Relaxed structures: Cmcm SrSn(010) on C2/m HgCdO2(11-1)

2 cells of SrSn(010) on 2 of HgCdO2(11-1), with [10-1] along [112]; the film is strained by +4.6% and −3.5% in the plane and −0.1% along its normal. The learned potential PET-MAD placed the film on the substrate, for up to three pairs of terminations. DFT then relaxed up to 6 Å on each side of the interface, with the rest of the substrate held and the rest of the film rigid, and the same atoms of each slab alone.

The interface (16 Cd, 16 Hg, 32 O, 8 Sn and 8 Sr atoms), relaxed in r2SCAN+rVV10:
80
Lattice="-0.3448 6.6349 0 -6.944 0 0 0 0 46.08" pbc="T T F"
O -5.101 5.25 6.857
O -1.629 5.25 6.857
Hg -4.905 0.54 7.229
Hg -1.433 0.54 7.229
Cd -6.824 3.952 7.356
Cd -3.352 3.952 7.356
O -5.066 2.471 7.663
O -1.594 2.471 7.663
O -6.816 4.143 9.629
O -3.344 4.143 9.629
Cd -5.083 2.713 10.025
Cd -1.611 2.713 10.025
Hg -6.99 6.043 10.099
Hg -3.518 6.043 10.099
O -6.82 1.307 10.567
O -3.348 1.307 10.567
O -5.081 3.066 12.301
O -1.609 3.066 12.301
Cd -6.815 1.651 12.864
Cd -3.343 1.651 12.864
Hg -5.252 4.968 12.864
Hg -1.779 4.968 12.864
O -5.077 0.236 13.427
O -1.605 0.236 13.427
O -6.808 2.072 15.133
O -3.336 2.072 15.133
Cd -5.07 0.657 15.697
Cd -1.598 0.657 15.697
Hg -6.979 3.974 15.697
Hg -3.507 3.974 15.697
O -7.149 5.877 16.26
O -3.677 5.877 16.26
O -5.064 1.078 17.966
O -1.592 1.078 17.966
Hg -5.234 2.981 18.529
Hg -1.762 2.981 18.529
Cd -7.143 6.298 18.529
Cd -3.671 6.298 18.529
O -5.405 4.883 19.093
O -1.933 4.883 19.093
O -6.791 0.085 20.798
O -3.319 0.085 20.798
Hg -6.961 1.987 21.362
Hg -3.489 1.987 21.362
Cd -5.398 5.305 21.362
Cd -1.926 5.305 21.362
O -7.132 3.89 21.925
O -3.66 3.89 21.925
O -5.41 5.657 23.703
O -1.899 5.666 23.692
Cd -3.651 4.235 24.147
Cd -7.131 4.263 24.131
Hg -5.275 0.928 24.227
Hg -1.691 0.937 24.244
O -5.453 2.857 24.742
O -1.857 2.867 24.771
O -3.673 4.551 26.437
Cd -5.365 3.211 26.935
Hg -3.834 6.5 26.894
Cd -1.947 3.227 26.962
O -7.175 4.78 27.482
Hg -0.032 0.155 27.696
O -3.64 1.75 27.681
O -0.152 2.19 27.871
Sr -7.139 3.9 29.75
Sr -3.517 0.952 29.956
Sn -3.666 4.175 30.77
Sn -0.085 0.646 30.922
Sn -5.315 2.408 32.639
Sn -2.055 5.674 32.733
Sr -1.864 2.39 33.324
Sr -5.499 5.699 33.331
Sr -5.342 2.38 36.104
Sr -2.042 5.697 36.104
Sn -1.865 2.383 36.816
Sn -5.51 5.7 36.816
Sn -3.514 0.719 38.735
Sn -0.215 4.037 38.735
Sr -0.046 0.719 39.276
Sr -3.691 4.036 39.276

The slab of C2/m HgCdO2(11-1) alone (16 Cd, 16 Hg and 32 O atoms), relaxed in r2SCAN+rVV10:
64
Lattice="-0.3448 6.6349 0 -6.944 0 0 0 0 33.6" pbc="T T F"
O -5.101 5.25 6.541
O -1.629 5.25 6.541
Hg -4.905 0.54 6.913
Hg -1.433 0.54 6.913
Cd -6.824 3.952 7.039
Cd -3.352 3.952 7.039
O -5.066 2.471 7.347
O -1.594 2.471 7.347
O -6.816 4.143 9.313
O -3.344 4.143 9.313
Cd -5.083 2.713 9.708
Cd -1.611 2.713 9.708
Hg -6.99 6.043 9.783
Hg -3.518 6.043 9.783
O -6.82 1.307 10.25
O -3.348 1.307 10.25
O -5.081 3.066 11.984
O -1.609 3.066 11.984
Cd -6.815 1.651 12.547
Cd -3.343 1.651 12.547
Hg -5.252 4.968 12.547
Hg -1.779 4.968 12.547
O -5.077 0.236 13.111
O -1.605 0.236 13.111
O -6.808 2.072 14.817
O -3.336 2.072 14.817
Cd -5.07 0.657 15.38
Cd -1.598 0.657 15.38
Hg -6.979 3.974 15.38
Hg -3.507 3.974 15.38
O -7.149 5.877 15.944
O -3.677 5.877 15.944
O -5.064 1.078 17.649
O -1.592 1.078 17.649
Hg -5.234 2.981 18.213
Hg -1.762 2.981 18.213
Cd -7.143 6.298 18.213
Cd -3.671 6.298 18.213
O -5.405 4.883 18.776
O -1.933 4.883 18.776
O -6.791 0.085 20.482
O -3.319 0.085 20.482
Hg -6.961 1.987 21.045
Hg -3.489 1.987 21.045
Cd -5.398 5.305 21.045
Cd -1.926 5.305 21.045
O -7.132 3.89 21.609
O -3.66 3.89 21.609
O -5.392 5.654 23.347
O -1.92 5.654 23.347
Hg -5.221 0.926 23.81
Hg -1.748 0.926 23.81
Cd -7.131 4.252 23.876
Cd -3.659 4.252 23.876
O -5.396 2.83 24.283
O -1.924 2.83 24.283
O -7.147 4.492 26.245
O -3.675 4.492 26.245
Cd -5.392 3.019 26.555
Cd -1.92 3.019 26.555
Hg -3.835 6.429 26.665
Hg -0.363 6.429 26.665
O -3.642 1.718 27.049
O -0.17 1.718 27.049

The strained slab of Cmcm SrSn(010) alone (8 Sn and 8 Sr atoms), relaxed in r2SCAN+rVV10:
16
Lattice="-0.3448 6.6349 0 -6.944 0 0 0 0 22.4" pbc="T T F"
Sr -3.512 0.677 6.665
Sr -0.212 3.995 6.665
Sn -0.036 0.678 7.206
Sn -3.68 3.996 7.206
Sn -5.331 2.341 9.124
Sn -2.031 5.658 9.124
Sr -1.862 2.338 9.84
Sr -5.506 5.655 9.84
Sr -5.336 2.335 12.563
Sr -2.036 5.652 12.563
Sn -1.859 2.338 13.275
Sn -5.503 5.655 13.275
Sn -3.508 0.674 15.194
Sn -0.209 3.992 15.194
Sr -0.04 0.674 15.735
Sr -3.685 3.991 15.735
